Relaxed surfaces of K14Zn3As6O (R-3)

Miller indices refer to the conventional cell with roughly a = 14.8 Å, c = 26.1 Å. A slab's termination, or an adsorbate's site, needn't be the most stable one. Unless it was free, the lattice is the bulk crystal's, which may come from another functional.

A (0001) slab (24 As, 56 K, 4 O and 12 Zn atoms), relaxed in r2SCAN+rVV10:
96
Lattice="14.4836 0 0 -7.2418 12.5431 0 0 0 31.6615" pbc="T T F"
K 9.348 1.766 8.036
K 4.097 3.565 8.036
K -0.887 5.829 7.983
K 8.28 7.212 8.036
K 2.637 8.861 7.983
K -1.751 10.397 7.983
K 0 0 8.056
As 6.278 1.039 9.012
As 10.444 4.917 9.012
As 5.003 6.586 9.012
O 0 8.362 9.036
As 0.994 3.133 9.061
As -5.025 10.116 9.061
As 4.031 11.837 9.061
K 3.158 0.578 10.135
K 12.404 2.446 10.135
K 7.242 4.181 10.116
K 1.694 6.381 10.056
K -2.562 7.885 10.056
K 6.164 9.519 10.135
K 0.868 10.82 10.056
Zn 6.279 0.994 11.295
Zn 0.984 3.174 11.346
Zn 10.483 4.941 11.295
Zn 4.963 6.608 11.295
Zn -4.985 10.104 11.346
Zn 4.001 11.808 11.346
K 0 0 12.616
K 9.325 1.8 12.572
K 4.138 3.567 12.572
K 8.262 7.176 12.572
K -0.836 5.954 13.01
K 2.504 8.842 13.01
K -1.667 10.29 13.01
As 6.247 1.065 13.581
As 0.997 3.116 13.635
As 10.438 4.877 13.581
As 5.041 6.601 13.581
As -5.042 10.122 13.635
As 4.045 11.849 13.635
O 0 8.362 14.09
K 3.127 0.596 14.696
K 12.404 2.411 14.696
K 6.194 9.537 14.696
K 7.242 4.181 14.895
K 1.958 6.101 14.871
K -2.937 7.796 14.871
K 0.979 11.189 14.871
K 6.263 1.355 16.79
K 10.179 4.747 16.79
K 5.283 6.442 16.79
K 0 8.362 16.767
K 1.048 3.006 16.965
K -5.162 10.133 16.965
K 4.114 11.947 16.965
O 7.242 4.181 17.571
As 3.197 0.694 18.027
As 12.284 2.421 18.027
As 6.245 9.428 18.027
As 2.201 5.942 18.081
As -3.196 7.666 18.081
As 0.995 11.478 18.081
K 8.909 2.253 18.651
K 4.738 3.701 18.651
K 8.078 6.589 18.651
K 0 0 19.045
K -1.021 5.367 19.09
K 3.104 8.976 19.09
K -2.083 10.744 19.09
Zn 3.241 0.735 20.315
Zn 12.227 2.439 20.315
Zn 6.258 9.369 20.315
Zn 2.279 5.935 20.366
Zn -3.241 7.602 20.366
Zn 0.963 11.549 20.366
K 1.078 3.024 21.526
K 0 8.362 21.545
K -5.162 10.097 21.526
K 4.084 11.965 21.526
K 6.373 1.724 21.606
K 9.804 4.658 21.606
K 5.548 6.162 21.606
As 3.21 0.706 22.601
As 12.267 2.427 22.601
O 7.242 4.181 22.625
As 2.239 5.957 22.649
As -3.203 7.626 22.649
As 6.248 9.41 22.601
As 0.964 11.504 22.649
K 0 0 23.606
K -1.039 5.331 23.625
K 3.145 8.978 23.625
K -2.106 10.777 23.625
K 8.992 2.147 23.678
K 4.605 3.682 23.678
K 8.128 6.714 23.678

A (0001) slab (24 As, 56 K, 4 O and 12 Zn atoms), relaxed in r2SCAN+rVV10 with the first 54 atoms held:
96
Lattice="14.4836 0 0 -7.2418 12.5431 0 0 0 35.3255" pbc="T T F"
Zn 9.524 1.735 13.2
Zn 3.983 3.427 13.2
Zn -0.977 5.163 13.158
Zn 8.219 7.38 13.2
Zn 3.259 9.116 13.158
Zn -2.282 10.808 13.158
K 7.242 4.181 14.405
K 2.074 5.971 14.391
K -3.108 7.762 14.391
K 1.034 11.354 14.391
K 2.499 0.475 14.809
K 12.823 1.926 14.809
K 6.404 10.142 14.809
As -1.003 5.258 15.437
As 3.19 9.046 15.437
As -2.187 10.783 15.437
As 9.44 1.768 15.478
As 4.053 3.484 15.478
As 8.233 7.291 15.478
O 0 0 15.893
K 6.2 1.174 16.528
K 10.367 4.782 16.528
K 5.158 6.587 16.528
K 0.974 2.821 16.678
K 0 8.362 16.747
K -5.286 10.289 16.678
K 4.311 11.977 16.678
K 0 0 18.579
K -0.974 5.541 18.648
K 2.93 8.929 18.648
K -1.956 10.617 18.648
K 9.325 1.775 18.798
K 4.116 3.58 18.798
K 8.284 7.188 18.798
O 0 8.362 19.432
As 6.251 1.071 19.848
As 10.431 4.878 19.848
As 5.044 6.594 19.848
As 1.003 3.104 19.889
As -5.055 10.123 19.889
As 4.052 11.859 19.889
K 1.661 6.436 20.517
K -2.499 7.887 20.517
K 0.838 10.764 20.517
K 3.108 0.601 20.935
K 12.409 2.391 20.935
K 7.242 4.181 20.921
K 6.208 9.551 20.935
Zn 6.265 0.982 22.125
Zn 10.501 4.935 22.125
Zn 4.959 6.627 22.125
Zn 0.977 3.199 22.167
Zn -4.959 10.098 22.167
Zn 3.983 11.789 22.167
K 0 0 8.182
K 3.613 0.685 9.562
K 12.084 2.787 9.562
K 6.028 9.072 9.562
K 1.986 5.926 9.918
K -3.103 7.861 9.918
K 1.117 11.3 9.918
O 0 0 10.487
As 9.53 1.607 10.927
As 3.869 3.487 10.927
As -1.088 5.356 10.879
As 8.327 7.449 10.927
As 3.147 8.923 10.879
As -2.06 10.807 10.879
K 0.738 2.357 11.546
K -5.569 10.726 11.546
K 4.832 12.003 11.546
K 6.335 1.389 11.857
K 10.113 4.792 11.857
K 5.277 6.362 11.857
K 0 8.362 12.114
K 0 0 23.212
K 9.206 2 23.469
K 4.371 3.57 23.469
K 8.148 6.973 23.469
K -0.738 6.005 23.779
K 2.41 8.902 23.779
K -1.673 10.179 23.779
As 6.157 0.913 24.398
As 1.088 3.006 24.446
As 10.615 4.875 24.398
As 4.954 6.755 24.398
As -5.182 10.098 24.446
As 4.094 11.982 24.446
O 0 8.362 24.839
K 3.103 0.501 25.407
K 12.498 2.437 25.407
K 6.125 9.605 25.407
K 2.4 5.576 25.763
K -3.613 7.677 25.763
K 1.213 11.834 25.763
K 0 8.362 27.144
